Relaxed structures from a DFT study of a Ga vacancy near the interface of Al2O3 on GaN(0001)

They can include metastable forms and reference structures, such as a clean host or a free molecule. Learned potentials proposed many of the starting structures, and made any amorphous part.

A periodic cell (Al52Ga74H4N75O79, charge -3), relaxed in r2SCAN:
284
Lattice="11.4785 0 0 -0.4415 11.47 0 -0.3313 -0.3754 23.6772" pbc="T T T"
N 7.801 5.465 0.036
N 0.743 10.063 0.016
N 8.687 2.427 0.107
N 2.481 3.983 0.05
N 10.897 4.767 0.065
N 6.906 8.528 0.139
N 6.486 0.148 0.214
N 0.287 1.669 0.163
N 4.694 6.24 0.175
N 1.632 7.042 0.231
N 3.847 9.334 0.159
N 9.98 7.809 0.29
N 9.096 10.869 0.26
Ga 5.102 1.453 0.665
Ga 2.111 2.176 0.679
Ga 10.429 3 0.739
Ga 7.302 3.709 0.676
Ga 4.258 4.441 0.747
Ga 2.491 10.598 0.729
Ga 8.247 0.707 0.842
Ga 1.165 5.218 0.76
Ga 9.529 5.972 0.782
Ga 6.506 6.724 0.77
Ga 3.426 7.55 0.812
Ga 0.286 8.334 0.814
Ga 5.611 9.805 0.805
Ga 10.914 11.318 0.77
Ga 8.629 9.066 0.876
N 5.148 1.433 2.65
N 2.078 2.196 2.647
N 10.466 2.966 2.69
N 7.357 3.719 2.667
N 4.271 4.48 2.703
N 1.193 5.254 2.706
N 9.576 6.003 2.73
N 6.494 6.779 2.721
N 3.403 7.555 2.739
N 0.318 8.323 2.742
N 5.611 9.849 2.737
N 2.506 10.614 2.687
N 10.917 11.37 2.708
N 8.247 0.686 2.762
N 8.683 9.086 2.791
Ga 3.394 0.931 3.335
Ga 0.32 1.695 3.342
Ga 5.603 3.207 3.336
Ga 6.471 0.177 3.366
Ga 8.695 2.478 3.363
Ga 2.511 3.972 3.354
Ga 10.912 4.742 3.371
Ga 7.807 5.492 3.357
Ga 4.728 6.266 3.359
Ga 1.637 7.035 3.38
Ga 10.024 7.795 3.377
Ga 6.917 8.564 3.399
Ga 3.836 9.35 3.366
Ga 0.759 10.106 3.387
Ga 9.144 10.882 3.384
N 6.496 0.188 5.307
N 3.403 0.949 5.282
N 0.33 1.706 5.288
N 8.72 2.477 5.309
N 5.621 3.231 5.287
N 2.523 3.991 5.304
N 10.93 4.753 5.309
N 7.826 5.522 5.297
N 4.741 6.295 5.3
N 1.65 7.048 5.31
N 10.044 7.815 5.311
N 6.94 8.596 5.327
N 3.853 9.361 5.3
N 0.765 10.116 5.314
N 9.16 10.896 5.313
Ga 4.294 4.511 5.941
Ga 11.369 -0.073 5.978
Ga 8.27 0.69 5.969
Ga 5.164 1.454 5.955
Ga 2.083 2.212 5.981
Ga 10.492 2.974 5.975
Ga 7.388 3.744 5.958
Ga 1.21 5.276 5.993
Ga 9.599 6.029 5.956
Ga 6.512 6.806 5.959
Ga 3.412 7.576 5.962
Ga 0.334 8.327 5.988
Ga 8.727 9.105 5.959
Ga 5.615 9.876 5.974
Ga 2.531 10.635 5.964
N -0.097 -0.061 7.902
N 8.282 0.698 7.914
N 5.167 1.475 7.89
N 2.089 2.223 7.932
N 10.508 2.974 7.92
N 7.404 3.754 7.896
N 4.31 4.54 7.877
N 1.22 5.288 7.931
N 9.614 6.026 7.875
N 6.544 6.841 7.889
N 3.436 7.601 7.884
N 0.359 8.337 7.903
N 8.754 9.134 7.875
N 5.636 9.907 7.91
N 2.555 10.649 7.879
Ga 5.625 3.256 8.517
Ga 4.766 6.341 8.52
Ga 7 8.646 8.537
Ga 6.504 0.232 8.572
Ga 3.41 0.936 8.591
Ga 0.331 1.684 8.633
Ga 8.739 2.477 8.553
Ga 2.557 4.017 8.566
Ga 10.926 4.774 8.568
Ga 7.856 5.554 8.551
Ga 10.076 7.827 8.579
Ga 3.859 9.381 8.555
Ga 0.792 10.113 8.616
Ga 9.196 10.898 8.579
Ga 1.675 7.103 8.664
N 5.634 3.279 10.444
N 4.855 6.358 10.437
N 9.928 7.774 10.409
N 0.864 10.264 10.447
N 6.491 0.305 10.524
N 3.434 0.965 10.534
N 8.747 2.483 10.494
N 2.615 3.987 10.517
N 10.924 4.772 10.53
N 7.833 5.526 10.494
N 1.856 6.978 10.527
N 6.999 8.726 10.464
N 3.883 9.406 10.493
N 9.222 10.93 10.525
N 0.31 1.715 10.615
Ga 7.398 3.75 11.038
Ga 1.256 5.314 11.034
Ga 5.644 9.961 11.049
Ga 2.108 2.225 11.138
Ga 4.383 4.606 11.057
Ga 9.618 6.111 11.117
Ga 6.589 6.909 11.056
Ga 3.499 7.613 11.12
Ga 8.866 9.119 11.083
Ga 8.302 0.692 11.195
Ga 5.123 1.567 11.181
Ga 10.474 3.002 11.166
Ga 2.511 10.613 11.182
Ga -0.453 11.274 11.233
H 8.311 0.622 12.733
O 7.294 3.355 12.865
O 4.869 4.802 12.912
O 1.159 5.041 12.879
O 6.709 7.397 12.853
O 4.076 7.557 12.934
O 5.446 10.052 12.889
O 4.678 2.032 12.996
O 1.838 2.41 12.991
O 9.159 6.179 12.954
O 9.178 9.015 12.963
O -0.131 10.803 13.081
O 2.64 10.848 13.088
O 10.373 3.123 13.159
Al 8.257 7.698 13.65
Al 5.641 3.349 13.762
Al 0.605 3.56 13.794
O 0.052 7.718 13.811
Al 5.471 8.453 13.8
Al 4.265 6.113 13.929
Al 4.228 10.883 13.933
Al 8.669 3.055 13.964
Al 10.755 9.324 13.95
Al 1.008 6.351 14.064
Al 3.027 2.362 14.329
Al 1.226 11.204 14.327
Al 9.692 5.747 14.551
O 2.67 6.146 14.741
O 8.715 1.471 14.801
O -0.165 5.08 14.889
O 7.003 8.675 14.9
O 5.581 0.512 14.988
O 4.201 3.57 15.003
O 4.358 9.416 14.982
O 8.704 4.429 15.095
O 3.115 0.751 15.184
O 0.485 0.861 15.169
O 5.376 6.716 15.156
O 9.168 7.299 15.206
O 9.536 10.312 15.194
Al 10.226 0.591 15.345
O 6.723 3.04 15.251
O 1.541 3.135 15.316
O 0.804 9.746 15.295
Al 7.051 1.249 15.6
Al 8.026 9.758 15.883
Al 6.59 7.443 16.348
Al 7.396 4.338 16.444
Al 2.594 6.514 16.45
Al 4.5 0.857 16.479
O 7.296 11.199 16.504
Al 0.749 2.056 16.612
O 0.87 6.686 16.577
Al 4.241 3.899 16.726
Al 0.009 5.157 16.687
Al 4.09 9.216 16.66
O 10.404 1.599 16.796
O 2.694 8.207 16.837
Al 0.91 8.812 16.78
O 7.548 6.097 17.038
Al 9.328 7.439 17.05
O 6.123 1.446 17.215
O 9.995 5.793 17.205
O 7.957 8.587 17.184
O 3.754 2.318 17.303
O 5.792 4.341 17.418
O 3.14 5.163 17.431
O 5.304 8.136 17.418
O 10.674 8.666 17.359
O 3.961 10.783 17.471
O 0.253 3.666 17.556
O 8.502 3.743 17.755
Al 9.504 2.383 18.044
Al 7.107 0.336 18.052
O 1.529 1.365 18.131
O 1.473 9.722 18.408
Al 8.865 5.368 18.622
O 8.483 1.103 18.747
Al 3.218 2.245 18.979
Al 10.2 9.224 18.996
Al 1.492 -0.126 19.111
O 9.495 7.212 19.116
Al 4.998 7.644 19.088
O -0.677 10.964 19.149
Al 5.794 4.566 19.202
O 5.888 10.741 19.226
Al 0.264 3.464 19.404
Al 2.838 5.293 19.377
O 4.563 5.972 19.41
O 1.529 6.581 19.381
Al 4.065 10.612 19.371
O 10.554 2.147 19.468
O 2.112 3.627 19.451
O 3.673 8.777 19.468
O 8.678 10.094 19.461
O 3.349 0.528 19.615
O 10.557 4.881 19.618
Al 1.838 8.392 19.619
Al 9.855 0.433 19.679
O 4.744 3.194 19.713
O 7.428 5.081 19.751
Al -0.37 6.632 19.831
Al 7.088 9.614 19.834
O 6.44 8.037 19.947
O 0.008 8.465 20.056
O 1.059 11.118 21.085
O 0.473 3.552 21.327
O 2.953 5.149 21.31
O 3.929 10.576 21.332
O 9.299 0.606 21.408
O 6.667 2.005 21.36
O 1.954 8.58 21.448
Al 3.087 0.402 21.648
O 3.338 2.228 21.562
Al 5.177 2.878 21.564
O 8.875 3.797 21.598
O 5.712 4.718 21.566
Al 7.519 5.072 21.647
O 10.74 6.327 21.597
O 7.174 9.718 21.619
O 7.947 6.867 21.734
O 4.766 7.595 21.736
Al 0.392 9.535 21.741
Al 2.18 3.606 21.824
Al 10.528 4.5 21.81
O 9.972 9.228 21.779
Al 8.287 2.087 21.903
Al 6.568 8.03 21.885
Al 4.406 5.856 21.999
Al 3.586 8.95 21.977
Al 9.549 7.5 22.144
Al 8.701 10.441 22.114
H -0.063 1.283 22.819
H 6.189 -0.251 22.87
H 1.3 6.701 22.888
N 3.033 0.476 23.631
N 5.205 2.831 23.649

A periodic cell (Al52Ga74H4N75O79, charge -3), relaxed in r2SCAN:
284
Lattice="11.4785 0 0 -0.4415 11.47 0 -0.3313 -0.3754 23.6772" pbc="T T T"
N 7.866 5.492 0.027
N 0.793 10.089 0.021
N 8.744 2.451 0.091
N 2.527 4.001 0.083
N 10.957 4.784 0.095
N 4.754 6.259 0.144
N 6.969 8.551 0.133
N 6.541 0.173 0.212
N 0.339 1.687 0.169
N 1.69 7.061 0.229
N 3.912 9.366 0.175
N 10.05 7.829 0.27
N 9.151 10.883 0.264
Ga 5.16 1.481 0.673
Ga 2.16 2.189 0.701
Ga 7.36 3.733 0.667
Ga 4.315 4.47 0.747
Ga 2.547 10.623 0.735
Ga 8.302 0.731 0.838
Ga 10.478 3.01 0.751
Ga 1.222 5.244 0.788
Ga 9.584 6.001 0.788
Ga 6.557 6.748 0.76
Ga 3.489 7.571 0.8
Ga 0.346 8.357 0.817
Ga 5.676 9.828 0.813
Ga 10.964 11.338 0.781
Ga 8.69 9.077 0.872
N 5.188 1.452 2.651
N 2.114 2.21 2.658
N 10.504 2.98 2.696
N 7.397 3.735 2.657
N 4.311 4.498 2.699
N 1.23 5.272 2.721
N 9.615 6.022 2.729
N 6.533 6.795 2.71
N 3.442 7.57 2.729
N 0.358 8.34 2.742
N 5.655 9.866 2.74
N 2.544 10.632 2.689
N 10.955 11.385 2.715
N 8.288 0.702 2.757
N 8.726 9.098 2.785
Ga 3.434 0.946 3.342
Ga 5.642 3.226 3.337
Ga 6.51 0.195 3.367
Ga 0.355 1.708 3.354
Ga 8.731 2.494 3.367
Ga 2.551 3.987 3.359
Ga 10.945 4.757 3.378
Ga 7.843 5.508 3.354
Ga 4.766 6.282 3.357
Ga 1.677 7.054 3.386
Ga 10.064 7.811 3.383
Ga 6.959 8.577 3.4
Ga 3.874 9.365 3.361
Ga 0.797 10.122 3.394
Ga 9.181 10.893 3.388
N 6.518 0.199 5.304
N 3.427 0.959 5.284
N 0.352 1.715 5.295
N 8.743 2.487 5.31
N 5.644 3.242 5.284
N 2.544 3.999 5.301
N 10.946 4.761 5.311
N 7.849 5.532 5.289
N 4.762 6.304 5.294
N 1.668 7.059 5.313
N 10.065 7.823 5.311
N 6.966 8.603 5.326
N 3.873 9.373 5.292
N 0.787 10.126 5.318
N 9.183 10.901 5.316
Ga 4.313 4.52 5.941
Ga 11.391 -0.064 5.986
Ga 8.291 0.697 5.967
Ga 5.186 1.465 5.96
Ga 2.106 2.221 5.987
Ga 10.514 2.982 5.986
Ga 7.41 3.757 5.957
Ga 1.226 5.281 5.991
Ga 9.617 6.039 5.962
Ga 6.533 6.811 5.957
Ga 3.433 7.587 5.955
Ga 0.349 8.338 5.996
Ga 8.75 9.109 5.971
Ga 5.634 9.884 5.966
Ga 2.552 10.646 5.97
N -0.087 -0.056 7.906
N 8.289 0.698 7.905
N 5.176 1.48 7.892
N 2.099 2.228 7.931
N 10.519 2.974 7.929
N 7.413 3.765 7.889
N 4.308 4.541 7.871
N 1.214 5.282 7.923
N 9.613 6.03 7.877
N 6.548 6.836 7.883
N 3.437 7.608 7.87
N 0.351 8.345 7.909
N 8.764 9.126 7.889
N 5.635 9.907 7.897
N 2.557 10.661 7.884
Ga 8.739 2.481 8.543
Ga 5.633 3.266 8.515
Ga 4.763 6.342 8.508
Ga 6.993 8.641 8.522
Ga 6.509 0.227 8.563
Ga 3.416 0.95 8.607
Ga 0.351 1.685 8.646
Ga 2.554 4.02 8.574
Ga 10.916 4.782 8.579
Ga 7.862 5.56 8.569
Ga 1.671 7.099 8.632
Ga 10.083 7.81 8.621
Ga 3.855 9.386 8.551
Ga 0.796 10.116 8.629
Ga 9.203 10.899 8.571
N 5.633 3.291 10.432
N 4.818 6.36 10.416
N 6.965 8.708 10.439
N 6.491 0.28 10.508
N 8.734 2.483 10.476
N 2.589 3.998 10.525
N 10.882 4.778 10.538
N 7.811 5.527 10.513
N 1.805 6.981 10.483
N 9.896 7.736 10.455
N 3.853 9.409 10.485
N 0.855 10.267 10.461
N 9.212 10.92 10.514
N 3.432 0.989 10.55
N 0.332 1.708 10.629
Ga 1.218 5.327 11.017
Ga 8.809 9.105 11.039
Ga 5.622 9.94 11.041
Ga 10.476 2.987 11.123
Ga 7.39 3.75 11.055
Ga 4.363 4.608 11.053
Ga 6.542 6.898 11.051
Ga 3.437 7.607 11.087
Ga 8.294 0.689 11.159
Ga 5.152 1.566 11.176
Ga 2.118 2.25 11.208
Ga 9.559 6.089 11.23
Ga 2.501 10.64 11.188
Ga -0.471 11.267 11.243
H 8.321 0.684 12.698
O 6.61 7.372 12.836
O 7.325 3.408 12.896
O 4.757 4.791 12.911
O 1.049 5.114 12.861
O 3.884 7.486 12.898
O 9.041 8.999 12.906
O 5.377 9.96 12.874
O 4.841 1.98 12.956
O 1.831 2.553 13.075
O 10.377 3.043 13.076
O 9.022 6.109 13.121
O -0.215 10.799 13.107
O 2.597 10.94 13.103
Al 5.617 3.355 13.733
Al 8.172 7.668 13.654
Al 0.47 3.661 13.792
O 0.196 7.971 13.793
Al 5.307 8.331 13.784
Al 8.737 2.894 13.868
Al 3.99 6.049 13.937
Al 10.558 9.303 13.867
Al 4.197 10.821 13.895
Al 0.807 6.428 14.018
Al 1.624 -0.164 14.308
Al 2.809 2.556 14.564
O 8.64 1.328 14.763
O 2.413 6.162 14.829
O -0.352 5.226 14.851
Al 9.272 5.702 14.892
O 6.943 8.601 14.874
O 5.487 0.421 15.003
O 4.109 3.713 15.023
O 4.235 9.368 14.951
O 0.353 0.966 15.059
O 5.078 6.83 15.062
O 8.948 3.976 15.213
O 9.388 7.524 15.159
O 9.501 10.212 15.201
Al 10.144 0.488 15.339
O 2.988 0.943 15.272
O 6.598 2.951 15.252
O 1.316 3.27 15.425
O 1.027 10.05 15.495
Al 6.986 1.142 15.559
O 7.459 5.86 15.751
Al 7.995 9.594 15.918
Al 6.481 7.295 16.121
Al 7.443 4.159 16.336
Al 4.447 0.841 16.469
O 7.268 11.061 16.515
Al 0.611 1.947 16.611
Al -0.205 4.95 16.613
Al 2.377 6.426 16.569
Al 4.012 9.114 16.627
Al 4.369 3.975 16.755
O 10.339 1.283 16.898
O 2.535 8.157 16.925
Al 1.031 9.222 16.948
O 9.718 5.777 17.026
Al 9.582 7.564 16.996
O 0.767 6.25 17.095
O 6.124 1.381 17.192
O 7.956 8.3 17.153
O 3.834 2.385 17.305
O 5.29 8.031 17.347
O 5.931 4.468 17.447
O 10.823 8.807 17.415
O 3.928 10.725 17.432
O -0.148 3.448 17.537
O 3.284 5.216 17.483
O 8.498 3.746 17.81
Al 7.151 0.319 18.035
Al 9.597 2.402 18.017
O 1.501 1.392 18.127
O 1.598 9.867 18.568
Al 9.061 5.304 18.705
O 8.481 1.141 18.755
Al 3.29 2.315 18.968
O 9.704 7.213 19.046
Al 5.064 7.655 19.056
Al 10.269 9.228 19.092
Al 1.516 -0.016 19.23
Al 5.891 4.616 19.249
O 5.895 10.746 19.209
O 2.108 3.662 19.344
Al 4.066 10.634 19.317
O -0.631 10.964 19.299
Al 0.291 3.411 19.4
Al 2.929 5.297 19.383
O 8.689 10.08 19.355
O 10.554 2.132 19.543
O 10.693 4.906 19.515
O 4.654 6 19.491
O 1.698 6.624 19.535
O 3.756 8.79 19.461
O 3.394 0.606 19.607
Al 9.848 0.439 19.659
O 4.786 3.26 19.71
O 7.544 5.185 19.726
Al 1.951 8.425 19.675
Al -0.177 6.634 19.798
Al 7.108 9.644 19.824
O 6.497 8.053 19.93
O 0.123 8.48 20.088
O 1.562 -0.262 21.151
O 6.724 2.067 21.345
O 0.538 3.572 21.327
O 3.046 5.1 21.315
O 3.979 10.625 21.318
O 9.306 0.598 21.4
O 5.816 4.753 21.531
O 2.039 8.663 21.488
O 3.395 2.27 21.57
Al 5.231 2.922 21.567
O 8.96 3.835 21.579
O 10.805 6.309 21.559
O 7.228 9.741 21.604
Al 3.165 0.449 21.673
Al 7.612 5.118 21.655
O 8.028 6.909 21.723
O 10.022 9.252 21.735
O 4.833 7.638 21.751
Al 0.466 9.591 21.752
Al 8.348 2.111 21.879
Al 2.231 3.62 21.881
Al 10.611 4.507 21.878
Al 6.633 8.054 21.875
Al 4.482 5.886 21.953
Al 3.674 9.006 21.997
Al 9.641 7.512 22.12
Al 8.749 10.455 22.125
H -0.005 1.293 22.825
H 6.24 -0.225 22.868
H 1.35 6.712 22.887
N 3.095 0.506 23.646
N 5.261 2.862 23.641

A periodic cell (Al52Ga74H4N75O79, charge -2, net moment 1 μB), relaxed in r2SCAN:
284
Lattice="11.4785 0 0 -0.4415 11.47 0 -0.3313 -0.3754 23.6772" pbc="T T T"
N 7.801 5.466 0.037
N 0.745 10.063 0.016
N 8.688 2.428 0.109
N 2.481 3.987 0.06
N 10.897 4.771 0.065
N 6.907 8.528 0.142
N 6.488 0.149 0.218
N 0.289 1.67 0.167
N 4.693 6.241 0.17
N 1.633 7.045 0.235
N 3.848 9.335 0.166
N 9.981 7.811 0.291
N 9.099 10.867 0.268
Ga 5.105 1.455 0.667
Ga 2.113 2.178 0.682
Ga 10.43 3.003 0.736
Ga 7.304 3.71 0.675
Ga 4.26 4.444 0.748
Ga 2.492 10.6 0.73
Ga 8.25 0.709 0.844
Ga 1.163 5.221 0.762
Ga 9.529 5.973 0.78
Ga 6.505 6.724 0.768
Ga 3.427 7.55 0.812
Ga 0.286 8.336 0.815
Ga 5.613 9.806 0.806
Ga 10.917 11.319 0.771
Ga 8.63 9.065 0.878
N 5.149 1.435 2.655
N 2.08 2.199 2.652
N 10.468 2.969 2.692
N 7.359 3.721 2.669
N 4.273 4.484 2.706
N 1.193 5.258 2.71
N 9.577 6.005 2.732
N 6.494 6.781 2.722
N 3.404 7.557 2.742
N 0.319 8.326 2.747
N 5.612 9.851 2.741
N 2.507 10.617 2.693
N 10.92 11.373 2.714
N 8.249 0.688 2.765
N 8.685 9.087 2.795
Ga 3.396 0.935 3.334
Ga 0.321 1.699 3.34
Ga 5.604 3.211 3.333
Ga 6.473 0.179 3.363
Ga 8.697 2.482 3.359
Ga 2.512 3.976 3.351
Ga 10.913 4.745 3.37
Ga 7.808 5.494 3.354
Ga 4.729 6.268 3.358
Ga 1.639 7.037 3.377
Ga 10.025 7.796 3.374
Ga 6.918 8.565 3.396
Ga 3.838 9.352 3.363
Ga 0.761 10.108 3.386
Ga 9.146 10.884 3.38
N 6.498 0.191 5.308
N 3.404 0.954 5.288
N 0.332 1.711 5.295
N 8.723 2.48 5.311
N 5.621 3.235 5.289
N 2.524 3.996 5.305
N 10.933 4.757 5.313
N 7.829 5.525 5.298
N 4.742 6.298 5.303
N 1.653 7.05 5.314
N 10.046 7.816 5.314
N 6.943 8.599 5.328
N 3.855 9.365 5.303
N 0.767 10.119 5.323
N 9.163 10.899 5.316
Ga 5.168 1.459 5.948
Ga 7.389 3.748 5.949
Ga 4.294 4.515 5.939
Ga 11.369 -0.066 5.967
Ga 8.272 0.694 5.962
Ga 2.086 2.221 5.978
Ga 10.493 2.981 5.973
Ga 1.212 5.278 5.991
Ga 9.601 6.029 5.954
Ga 6.515 6.808 5.952
Ga 3.415 7.578 5.959
Ga 0.336 8.324 5.974
Ga 8.728 9.107 5.951
Ga 5.618 9.879 5.967
Ga 2.537 10.64 5.954
N -0.088 -0.058 7.908
N 8.286 0.699 7.911
N 5.169 1.476 7.888
N 2.091 2.237 7.939
N 10.512 2.982 7.925
N 7.405 3.756 7.89
N 4.307 4.543 7.879
N 1.224 5.296 7.937
N 9.619 6.027 7.881
N 6.548 6.844 7.885
N 3.437 7.605 7.888
N 0.363 8.332 7.905
N 8.758 9.136 7.873
N 5.636 9.91 7.908
N 2.553 10.655 7.887
Ga 8.738 2.481 8.544
Ga 5.626 3.261 8.507
Ga 7.855 5.553 8.542
Ga 4.773 6.341 8.513
Ga 7 8.647 8.525
Ga 3.867 9.381 8.55
Ga 0.79 10.102 8.53
Ga 6.507 0.234 8.565
Ga 3.415 0.954 8.576
Ga 0.334 1.7 8.622
Ga 2.556 4.033 8.581
Ga 10.935 4.781 8.581
Ga 10.069 7.826 8.568
Ga 9.193 10.9 8.571
Ga 1.687 7.094 8.661
N 5.63 3.277 10.43
N 4.857 6.359 10.431
N 9.964 7.797 10.409
N 0.889 10.342 10.414
N 6.488 0.303 10.519
N 3.406 0.968 10.528
N 8.747 2.483 10.481
N 2.604 4.023 10.542
N 10.94 4.776 10.548
N 7.841 5.532 10.486
N 1.85 7.022 10.539
N 7.008 8.725 10.453
N 3.892 9.409 10.495
N 9.222 10.929 10.523
N 0.324 1.7 10.614
Ga 7.396 3.753 11.032
Ga 4.392 4.606 11.062
Ga 1.25 5.36 11.118
Ga 9.625 6.119 11.114
Ga 6.593 6.908 11.054
Ga 3.52 7.611 11.133
Ga 8.859 9.117 11.086
Ga 5.664 9.958 11.056
Ga 8.293 0.703 11.191
Ga 5.128 1.568 11.18
Ga 2.111 2.259 11.161
Ga 10.466 3.003 11.165
Ga 2.59 10.634 11.21
Ga -0.067 -0.149 11.265
H 8.328 0.613 12.727
O 7.281 3.326 12.848
O 6.731 7.421 12.836
O 4.896 4.791 12.904
O 9.148 6.197 12.933
O 4.116 7.556 12.922
O 5.454 10.046 12.893
O 4.687 2.012 12.972
O 1.817 2.425 13.01
O 1.149 5.087 12.958
O 9.199 9.022 12.956
O -0.104 10.779 13.042
O 10.342 3.085 13.126
O 2.651 10.853 13.088
Al 8.265 7.717 13.652
Al 5.63 3.322 13.756
Al 0.555 3.573 13.802
Al 5.495 8.443 13.812
Al 4.316 6.111 13.919
O 0.068 7.717 13.866
Al 4.239 10.856 13.94
Al 8.644 3.033 13.952
Al 10.772 9.314 13.959
Al 1.666 -0.208 14.305
Al 0.998 6.343 14.276
Al 2.968 2.403 14.384
Al 9.639 5.721 14.522
O 2.764 6.149 14.742
O 8.697 1.459 14.802
O -0.293 4.943 14.855
O 7.024 8.694 14.894
O 5.556 0.492 15
O 4.191 3.568 15
O 4.344 9.385 14.985
O 0.442 0.903 15.106
O 8.628 4.427 15.063
O 5.456 6.716 15.122
O 3.074 0.779 15.19
O 6.695 3.009 15.248
O 9.161 7.274 15.202
O 9.552 10.299 15.192
Al 10.199 0.583 15.344
O 1.508 3.158 15.348
O 0.823 9.83 15.292
Al 7.031 1.233 15.609
Al 8.035 9.761 15.891
O 0.888 6.476 16.312
Al 7.379 4.316 16.442
Al 2.602 6.483 16.449
Al 6.628 7.43 16.354
Al 4.479 0.844 16.486
O 7.301 11.198 16.514
Al 0.722 2.021 16.622
Al -0.035 5.034 16.634
Al 4.245 3.891 16.728
Al 4.061 9.18 16.665
O 10.394 1.52 16.826
Al 0.947 9.032 16.825
O 2.613 8.192 16.852
Al 9.39 7.441 17.034
O 7.564 6.074 17.068
O 6.104 1.425 17.221
O 10.031 5.795 17.221
O 7.998 8.57 17.171
O 3.745 2.314 17.301
O 5.793 4.33 17.42
O 3.16 5.157 17.447
O 5.29 8.099 17.399
O 10.752 8.655 17.36
O 3.933 10.759 17.458
O 0.173 3.591 17.572
O 8.516 3.73 17.729
Al 7.108 0.339 18.064
O 1.523 1.345 18.121
Al 9.525 2.378 18.055
O 1.5 9.782 18.437
Al 8.84 5.371 18.588
O 8.474 1.116 18.764
Al 3.223 2.254 18.983
Al 10.185 9.197 19.011
O 9.515 7.247 19.098
Al 5.002 7.637 19.088
Al 1.475 -0.096 19.16
Al 5.791 4.566 19.209
O 5.871 10.738 19.221
O -0.684 10.943 19.169
O 1.524 6.583 19.33
Al 0.249 3.455 19.427
O 2.096 3.625 19.432
Al 2.836 5.287 19.373
O 4.564 5.97 19.421
O 3.671 8.769 19.444
O 8.659 10.091 19.439
Al 4.048 10.61 19.364
O 10.556 2.125 19.495
O 3.349 0.543 19.625
O 10.548 4.879 19.625
Al 1.843 8.39 19.615
Al 9.842 0.419 19.683
O 4.735 3.198 19.713
O 7.431 5.076 19.745
Al -0.368 6.626 19.819
Al 7.074 9.625 19.846
O 6.442 8.04 19.942
O 0.025 8.467 20.053
O 1.058 11.13 21.099
O 0.474 3.555 21.335
O 2.943 5.152 21.303
O 3.921 10.571 21.327
O 9.289 0.596 21.413
O 6.662 2.005 21.363
O 1.96 8.578 21.444
O 3.336 2.237 21.57
Al 5.175 2.88 21.569
O 8.873 3.795 21.601
O 5.711 4.718 21.562
Al 7.52 5.069 21.643
O 10.745 6.334 21.591
O 7.172 9.717 21.626
Al 3.094 0.409 21.655
O 7.949 6.866 21.73
O 4.766 7.599 21.733
Al 0.394 9.533 21.739
Al 2.177 3.611 21.839
Al 10.524 4.506 21.805
O 9.971 9.227 21.769
Al 8.285 2.085 21.901
Al 6.57 8.027 21.886
Al 4.403 5.858 21.99
Al 3.587 8.95 21.986
Al 9.551 7.499 22.144
Al 8.701 10.437 22.124
H -0.06 1.283 22.823
H 6.192 -0.248 22.874
H 1.298 6.702 22.892
N 3.037 0.478 23.636
N 5.206 2.833 23.654
